Relaxed structures: monolayer TiS3 on Pt(100)

The learned potential PET-MAD placed the sheet on the contact. DFT then relaxed the sheet and the contact's outer planes.

The sheet on a slab of the contact (Pt45S24Ti8), relaxed in r2SCAN+rVV10:
77
Lattice="6.8021 5.006 0 -6.8021 5.006 0 0 0 29.9674" pbc="T T F"
Pt 0 0 7.057
Pt -2.267 1.669 7.057
Pt 1.512 2.225 7.057
Pt -4.535 3.337 7.057
Pt -0.756 3.893 7.057
Pt 3.023 4.45 7.057
Pt -3.023 5.562 7.057
Pt 0.756 6.118 7.057
Pt -1.512 7.787 7.057
Pt -0.378 1.947 8.995
Pt 3.401 2.503 8.995
Pt -2.645 3.615 8.995
Pt 1.134 4.172 8.995
Pt 4.913 4.728 8.995
Pt -4.913 5.284 8.995
Pt -1.134 5.84 8.995
Pt 2.645 6.396 8.995
Pt 0.378 8.065 8.995
Pt 0 0 10.968
Pt -2.267 1.669 10.968
Pt 1.512 2.225 10.968
Pt -4.535 3.337 10.968
Pt -0.756 3.893 10.968
Pt 3.023 4.45 10.968
Pt -3.023 5.562 10.968
Pt 0.756 6.118 10.968
Pt -1.512 7.787 10.968
Pt -0.378 1.947 12.951
Pt 3.401 2.503 12.951
Pt -2.645 3.615 12.951
Pt 1.134 4.172 12.951
Pt 4.913 4.728 12.951
Pt -4.913 5.284 12.951
Pt -1.134 5.84 12.951
Pt 2.645 6.396 12.951
Pt 0.378 8.065 12.951
Pt 3.068 4.5 14.941
Pt 0.751 6.107 14.888
Pt 4.513 6.673 14.941
Pt 2.219 8.286 14.939
Pt 0.005 0.015 14.976
Pt 1.528 2.253 15.047
Pt -3.061 5.532 15.049
Pt -1.505 7.723 14.999
Pt -0.732 3.942 15.186
S -1.341 2.508 16.849
S 2.249 2.792 17.17
S 2.846 4.837 17.223
S 6.314 4.887 17.234
S -3.747 5.05 17.191
S -0.93 7.828 17.207
S 2.427 8.03 17.211
S -0.44 5.003 17.28
Ti -2.289 3.851 18.656
Ti 4.441 3.895 18.815
Ti 1.035 3.936 18.856
Ti 0.99 8.964 18.895
S 0.99 1.436 19.631
S 4.413 6.418 19.601
S -2.388 6.463 19.636
S 1.011 6.459 19.634
S -0.702 3.919 20.517
S -4.025 3.965 20.487
S 2.733 3.95 20.555
S -0.705 8.941 20.578
Ti -0.692 1.442 21.422
Ti -4.079 6.456 21.413
Ti -0.691 6.455 21.421
Ti 2.721 6.462 21.406
S -2.41 2.474 22.901
S 0.992 2.46 22.913
S -5.763 5.43 22.911
S -2.367 5.43 22.914
S 1.038 5.437 22.907
S 4.43 5.443 22.923
S -2.41 7.466 22.929
S 1.004 7.473 22.91

The sheet on a slab of the contact (Pt54S24Ti8), relaxed in r2SCAN+rVV10:
86
Lattice="6.8021 5.006 0 -6.8021 5.006 0 0 0 31.9889" pbc="T T F"
Pt -0.378 1.947 7.08
Pt 3.401 2.503 7.08
Pt -2.645 3.615 7.08
Pt 1.134 4.172 7.08
Pt 4.913 4.728 7.08
Pt -4.913 5.284 7.08
Pt -1.134 5.84 7.08
Pt 2.645 6.396 7.08
Pt 0.378 8.065 7.08
Pt 0 0 9.022
Pt -2.267 1.669 9.022
Pt 1.512 2.225 9.022
Pt -4.535 3.337 9.022
Pt -0.756 3.893 9.022
Pt 3.023 4.45 9.022
Pt -3.023 5.562 9.022
Pt 0.756 6.118 9.022
Pt -1.512 7.787 9.022
Pt -0.378 1.947 10.993
Pt 3.401 2.503 10.993
Pt -2.645 3.615 10.993
Pt 1.134 4.172 10.993
Pt 4.913 4.728 10.993
Pt -4.913 5.284 10.993
Pt -1.134 5.84 10.993
Pt 2.645 6.396 10.993
Pt 0.378 8.065 10.993
Pt 0 0 12.972
Pt -2.267 1.669 12.972
Pt 1.512 2.225 12.972
Pt -4.535 3.337 12.972
Pt -0.756 3.893 12.972
Pt 3.023 4.45 12.972
Pt -3.023 5.562 12.972
Pt 0.756 6.118 12.972
Pt -1.512 7.787 12.972
Pt -0.378 1.947 14.961
Pt 3.401 2.503 14.961
Pt -2.645 3.615 14.961
Pt 1.134 4.172 14.961
Pt 4.913 4.728 14.961
Pt -4.913 5.284 14.961
Pt -1.134 5.84 14.961
Pt 2.645 6.396 14.961
Pt 0.378 8.065 14.961
Pt 0.753 6.104 16.902
Pt 4.508 6.678 16.949
Pt 2.212 8.29 16.948
Pt 0.003 0.018 16.983
Pt 3.068 4.5 16.95
Pt -1.502 7.722 17.008
Pt 1.531 2.253 17.059
Pt -3.06 5.531 17.055
Pt -0.73 3.938 17.194
S -1.339 2.506 18.863
S 2.248 2.788 19.177
S 2.849 4.835 19.229
S 6.309 4.893 19.238
S -3.746 5.051 19.2
S -0.925 7.829 19.219
S 2.431 8.027 19.215
S -0.432 5.015 19.275
Ti -2.288 3.854 20.661
Ti 4.446 3.896 20.823
Ti 1.028 3.937 20.855
Ti 0.99 8.964 20.891
S 0.988 1.434 21.636
S 4.412 6.418 21.607
S -2.387 6.462 21.64
S 1.012 6.458 21.639
S -0.702 3.92 22.522
S -4.027 3.963 22.489
S 2.731 3.945 22.554
S -0.702 8.942 22.582
Ti -0.692 1.44 23.428
Ti -4.08 6.452 23.416
Ti -0.691 6.453 23.425
Ti 2.72 6.46 23.409
S -2.408 2.471 24.907
S 0.996 2.457 24.917
S -5.767 5.427 24.916
S -2.371 5.427 24.917
S 1.035 5.434 24.91
S 4.425 5.439 24.927
S -2.407 7.463 24.933
S 1.005 7.47 24.914
